Relaxed surfaces of Te4Cu3Zn (P3m1)

Miller indices refer to the conventional cell with roughly a = 4.2 Å, c = 13.2 Å. A slab's termination, or an adsorbate's site, needn't be the most stable one. Unless it was free, the lattice is the bulk crystal's, which may come from another functional.

A (0001) slab (3 Cu, 4 Te and 1 Zn atoms), relaxed in r2SCAN+rVV10 with the first 4 atoms held:
8
Lattice="4.2419 0 0 -2.1209 3.6736 0 0 0 25.0969" pbc="T T F"
Zn 0 2.449 10.325
Te 2.121 1.225 11.204
Cu 2.121 1.225 13.774
Te 0 0 14.457
Cu 0 0 7.556
Te 0 2.449 7.669
Te 0 0 17.298
Cu 0 2.449 17.396

A (01-12) slab (12 Cu, 16 Te and 4 Zn atoms), relaxed in r2SCAN+rVV10 with the first 11 atoms held:
32
Lattice="4.2419 0 0 0 14.9358 0 0 0 27.1815" pbc="T T F"
Te 2.121 1.797 11.737
Cu 0 13.086 12.391
Cu 0 3.006 12.46
Zn 2.121 9.482 13.021
Te 2.121 14.284 13.121
Cu 0 6.097 13.527
Te 0 10.849 13.655
Te 2.121 7.14 14.344
Te 0 3.604 14.935
Cu 2.121 14.893 15.589
Cu 2.121 4.813 15.659
Te 2.121 3.574 7.452
Te 0 0.244 8.413
Cu 0 2.979 8.738
Cu 2.121 1.537 9.156
Cu 2.121 11.519 9.749
Cu 2.121 4.292 9.847
Te 0 12.768 9.88
Te 2.121 9.086 10.348
Zn 0 7.694 10.681
Te 0 5.167 11.026
Te 0 1.145 16.288
Zn 0 11.123 16.267
Cu 2.121 7.957 16.799
Te 2.121 12.61 16.782
Cu 0 6.507 17.368
Te 0 9.009 17.827
Te 2.121 5.366 18.185
Cu 0 1.636 18.79
Zn 2.121 13.742 19.094
Te 2.121 2.865 19.415
Te 0 14.503 20.308

A (01-11) slab (9 Cu, 12 Te and 3 Zn atoms), relaxed in r2SCAN+rVV10 with the first 8 atoms held:
24
Lattice="4.2419 0 0 -2.1209 13.5127 0 0 0 23.0979" pbc="T T F"
Cu 2.121 3.743 10.665
Zn 0 7.151 10.975
Cu 2.121 10.803 11.216
Te 2.121 0.987 11.444
Te 0 4.563 11.706
Te 2.121 8.33 11.914
Te 0 11.793 12.208
Cu 0 1.991 12.433
Te 0 0.068 7.817
Te 2.121 3.385 7.868
Zn 2.121 5.904 8.219
Cu 0 9.813 8.244
Te 0 7.331 8.278
Te 2.121 10.966 8.697
Cu 2.121 0.901 8.93
Cu 0 3.423 9.313
Cu 0 4.677 14.399
Zn 2.121 8.152 14.546
Cu 0 11.615 14.734
Cu 2.121 3.201 14.802
Te 0 1.855 14.999
Te 2.121 5.606 15.498
Te 0 9.242 15.618
Te 2.121 12.631 15.629

A (01-15) slab (15 Cu, 20 Te and 5 Zn atoms), relaxed in r2SCAN+rVV10 with the first 8 atoms held:
40
Lattice="4.2419 0 0 -2.1209 22.505 0 0 0 23.1384" pbc="T T F"
Cu 0 7.644 11.375
Te 2.121 2.991 11.59
Zn 0 13.488 11.598
Te 2.121 14.996 11.588
Cu 0 19.479 11.613
Cu 0 4.394 11.729
Te 2.121 8.936 11.67
Te 2.121 20.873 11.763
Te 2.121 2.583 7.15
Te 2.121 9.06 7.176
Te 2.121 15.157 7.269
Te 0 19.403 7.342
Cu 0 3.582 8.018
Zn 0 7.942 8.017
Cu 0 14.052 7.971
Cu 2.121 20.548 8.049
Cu 2.121 4.572 8.787
Zn 2.121 10.484 9.395
Te 0 12.015 9.448
Cu 2.121 16.409 9.436
Te 0 0.054 9.542
Cu 2.121 1.51 9.492
Te 0 5.799 9.521
Te 0 17.882 9.645
Te 0 5.999 13.708
Te 0 11.861 13.735
Te 0 17.935 13.664
Te 2.121 1.293 13.812
Cu 2.121 22.374 13.846
Cu 2.121 7.468 13.941
Cu 2.121 10.336 13.909
Zn 2.121 16.35 13.874
Cu 0 9.679 15.105
Cu 2.121 3.307 15.293
Cu 0 13.771 15.324
Zn 0 19.934 15.279
Te 0 4.433 16.011
Te 2.121 14.828 15.97
Te 2.121 8.789 16.103
Te 2.121 21.144 16.072

A (11-20) slab (15 Cu, 20 Te and 5 Zn atoms), relaxed in r2SCAN+rVV10 with the first 8 atoms held:
40
Lattice="7.3471 0 0 0 13.0037 0 0 0 22.7437" pbc="T T F"
Cu 6.123 0.685 11.372
Cu 3.674 2.852 11.372
Te 6.123 3.357 11.372
Zn 6.123 6.047 11.372
Te 1.225 6.926 11.372
Cu 1.225 9.496 11.372
Te 3.674 10.179 11.372
Te 3.674 12.992 11.372
Te 6.051 3.307 6.708
Te 1.338 6.786 6.871
Te 3.652 12.995 7.004
Te 3.744 10.217 7.139
Zn 6.54 5.669 7.704
Cu 1.56 9.138 7.674
Cu 5.812 0.969 7.853
Cu 4.046 2.608 8.015
Cu 7.038 2.906 9.017
Zn 2.397 6.141 9.142
Cu 2.621 0.822 9.168
Te 4.902 6.927 9.242
Cu 4.896 9.507 9.248
Te 7.337 10.177 9.298
Te 0.174 12.984 9.334
Te 2.181 3.429 9.382
Te 2.181 3.429 13.362
Te 7.337 10.177 13.445
Te 0.174 12.984 13.41
Te 4.902 6.927 13.501
Cu 4.896 9.507 13.496
Cu 2.621 0.822 13.576
Zn 2.397 6.141 13.602
Cu 7.038 2.906 13.727
Cu 4.046 2.608 14.729
Cu 5.812 0.969 14.891
Zn 6.54 5.669 15.04
Cu 1.56 9.138 15.07
Te 3.744 10.217 15.604
Te 3.652 12.995 15.74
Te 1.338 6.786 15.873
Te 6.051 3.307 16.036

A (01-13) slab (12 Cu, 16 Te and 4 Zn atoms), relaxed in r2SCAN+rVV10 with the first 12 atoms held:
32
Lattice="4.2419 0 0 -2.1209 17.0456 0 0 0 25.0026" pbc="T T F"
Te 0 5.728 10.54
Te 2.121 14.891 10.8
Zn 2.121 10.155 11.603
Te 2.121 2.366 11.784
Te 0 11.618 11.969
Cu 0 3.69 12.268
Cu 0 6.926 12.735
Cu 2.121 15.953 13.11
Te 2.121 8.103 13.342
Te 2.121 0.22 13.603
Zn 0 12.53 14.406
Te 0 4.741 14.586
Te 2.121 3.294 7.584
Te 0 13.036 7.673
Cu 0 2.499 8.707
Cu 2.121 12.228 8.783
Te 2.121 16.916 8.867
Te 2.121 9.498 9.018
Cu 2.121 1.287 9.356
Cu 2.121 4.683 9.635
Zn 0 8.188 9.659
Cu 0 13.465 10.141
Te 2.121 14.011 14.78
Cu 2.121 6.086 15.132
Cu 2.121 9.13 15.836
Cu 2.121 1.245 15.956
Te 0 10.583 16.215
Te 0 2.6 16.348
Cu 0 8.062 16.636
Zn 2.121 15.574 16.829
Te 2.121 6.995 17.484
Te 0 16.561 17.855
